Relaxed surfaces of CdAs (Pbca)

Miller indices refer to the conventional cell with roughly a = 6.0 Å, b = 7.9 Å, c = 8.1 Å. A slab's termination, or an adsorbate's site, needn't be the most stable one. Unless it was free, the lattice is the bulk crystal's, which may come from another functional.

A (001) slab (16 As and 16 Cd atoms), relaxed in r2SCAN:
32
Lattice="6.0335 0 0 0 7.8569 0 0 0 28.7459" pbc="T T F"
As 3.785 0.392 7.384
As 5.265 4.321 7.384
Cd 3.03 2.811 7.841
Cd 6.02 6.74 7.841
As 0.759 3.42 9.086
As 2.257 7.349 9.086
Cd 5.469 1.196 9.48
Cd 3.582 5.125 9.48
Cd 2.613 1.077 11.209
Cd 0.403 5.005 11.209
As 3.84 3.415 11.575
As 5.21 7.344 11.575
As 0.783 0.495 13.131
As 2.234 4.424 13.131
Cd 5.773 2.917 13.43
Cd 3.278 6.845 13.43
Cd 2.756 2.917 15.316
Cd 0.261 6.845 15.316
As 3.799 0.495 15.615
As 5.251 4.424 15.615
As 0.824 3.415 17.171
As 2.193 7.344 17.171
Cd 5.63 1.077 17.537
Cd 3.42 5.005 17.537
Cd 2.452 1.196 19.266
Cd 0.565 5.125 19.266
As 3.776 3.42 19.66
As 5.274 7.349 19.66
Cd 0.013 2.811 20.905
Cd 3.003 6.74 20.905
As 0.769 0.392 21.362
As 2.248 4.321 21.362

A (100) slab (16 As and 16 Cd atoms), relaxed in r2SCAN:
32
Lattice="7.8569 0 0 0 8.0852 0 0 0 25.036" pbc="T T F"
As 4.438 0.805 6.937
As 7.347 4.847 6.937
Cd 2.821 2.566 7.921
Cd 1.107 6.609 7.921
Cd 6.545 1.306 8.396
Cd 5.241 5.349 8.396
As 0.44 3.359 8.673
As 3.489 7.401 8.673
As 4.425 3.346 10.17
As 7.36 7.389 10.17
Cd 2.969 1.075 10.767
Cd 0.96 5.117 10.767
Cd 6.798 2.915 11.292
Cd 4.987 6.957 11.292
As 0.529 0.8 11.823
As 3.4 4.842 11.823
As 4.457 0.8 13.213
As 7.328 4.842 13.213
Cd 2.869 2.915 13.744
Cd 1.059 6.957 13.744
Cd 6.897 1.075 14.269
Cd 4.888 5.117 14.269
As 0.497 3.346 14.866
As 3.431 7.389 14.866
As 4.368 3.359 16.363
As 7.417 7.401 16.363
Cd 2.616 1.306 16.64
Cd 1.312 5.349 16.64
Cd 6.75 2.566 17.115
Cd 5.035 6.609 17.115
As 0.51 0.805 18.099
As 3.418 4.847 18.099

A (111) slab (24 As and 24 Cd atoms), relaxed in r2SCAN:
48
Lattice="9.9063 0 0 3.6747 9.3952 0 0 0 26.4281" pbc="T T F"
As 6.2 4.404 7.73
Cd 4.019 5.926 7.851
Cd 8.313 5.83 8.193
As 4.141 8.692 8.203
Cd 6.985 1.91 8.312
As 4.48 0.943 8.507
Cd 1.908 1.534 8.527
As 10.2 3.749 8.847
As 11.911 5.384 9.385
As 8.598 0.263 9.615
As 8.079 8.144 9.573
Cd 10.624 7.594 9.941
As 6.081 4.716 10.237
Cd 5.387 7.433 10.221
Cd 5.206 2.097 10.867
Cd 8.638 4.614 11.101
Cd 9.992 2.001 11.176
Cd 3.394 4.495 11.414
As 2.633 1.884 12.004
Cd 7.291 8.774 12.178
As 10.207 6.31 12.491
Cd 11.854 8.598 12.483
As 4.487 7.919 12.778
As 6.583 1.293 13.073
As 8.437 2.873 13.355
As 4.301 5.643 13.65
Cd 6.84 4.964 13.945
As 8.488 7.251 13.937
Cd 11.403 4.787 14.25
As 2.48 2.282 14.424
Cd 5.394 9.067 15.014
Cd 5.028 2.166 15.252
Cd 10.057 8.947 15.327
Cd 9.814 2.07 15.561
Cd 3.402 6.128 16.207
As 12.614 8.846 16.191
Cd 8.071 5.967 16.487
As 6.422 3.903 16.813
As 10.615 5.418 16.855
As 6.784 8.177 17.044
As 4.819 0.418 17.581
Cd 3.205 2.633 17.901
As 10.54 3.223 17.921
Cd 8.035 2.257 18.116
As 4.647 4.869 18.225
Cd 10.382 7.731 18.235
Cd 4.769 7.636 18.577
As 12.495 9.158 18.698

A (101) slab (24 As and 24 Cd atoms), relaxed in r2SCAN with the first 18 atoms held:
48
Lattice="7.8569 0 0 0 10.0883 0 0 0 28.5215" pbc="T T F"
As 4.438 2.165 11.661
As 3.419 10.058 12.026
Cd 1.023 7.172 12.293
Cd 6.834 1.8 12.732
As 3.419 6.249 12.947
As 7.348 9.214 13.156
Cd 2.906 3.574 13.372
Cd 4.951 8.291 13.811
As 7.348 5.405 14.078
As 0.509 3.209 14.443
Cd 2.906 0.324 14.711
Cd 4.951 5.04 15.15
As 0.509 9.489 15.365
As 4.438 2.365 15.574
Cd 1.023 6.814 15.79
Cd 6.834 1.442 16.229
As 4.438 8.645 16.496
As 3.419 6.449 16.861
As 3.668 9.898 7.506
Cd 1.287 0.703 7.878
As 7.372 2.656 8.177
Cd 6.79 5.218 8.318
Cd 2.76 7.594 8.369
As 4.128 5.355 8.657
Cd 5.076 1.604 8.879
As 7.352 9.151 9.123
As 0.497 6.972 9.563
Cd 2.811 3.55 9.94
Cd 4.889 8.923 10.072
As 0.364 2.917 10.488
As 4.769 6.344 10.865
Cd 0.978 0.193 11.017
Cd 6.982 5.064 11.447
Cd 0.875 3.55 17.075
Cd 6.879 8.422 17.504
As 3.088 2.27 17.656
As 7.493 5.698 18.034
Cd 2.968 9.779 18.449
Cd 5.046 5.064 18.581
As 7.36 1.642 18.958
As 0.505 9.552 19.398
Cd 2.781 7.01 19.642
As 3.729 3.259 19.865
Cd 5.097 1.021 20.153
Cd 1.067 3.396 20.203
As 0.485 5.958 20.344
Cd 6.57 7.911 20.643
As 4.189 8.804 21.015
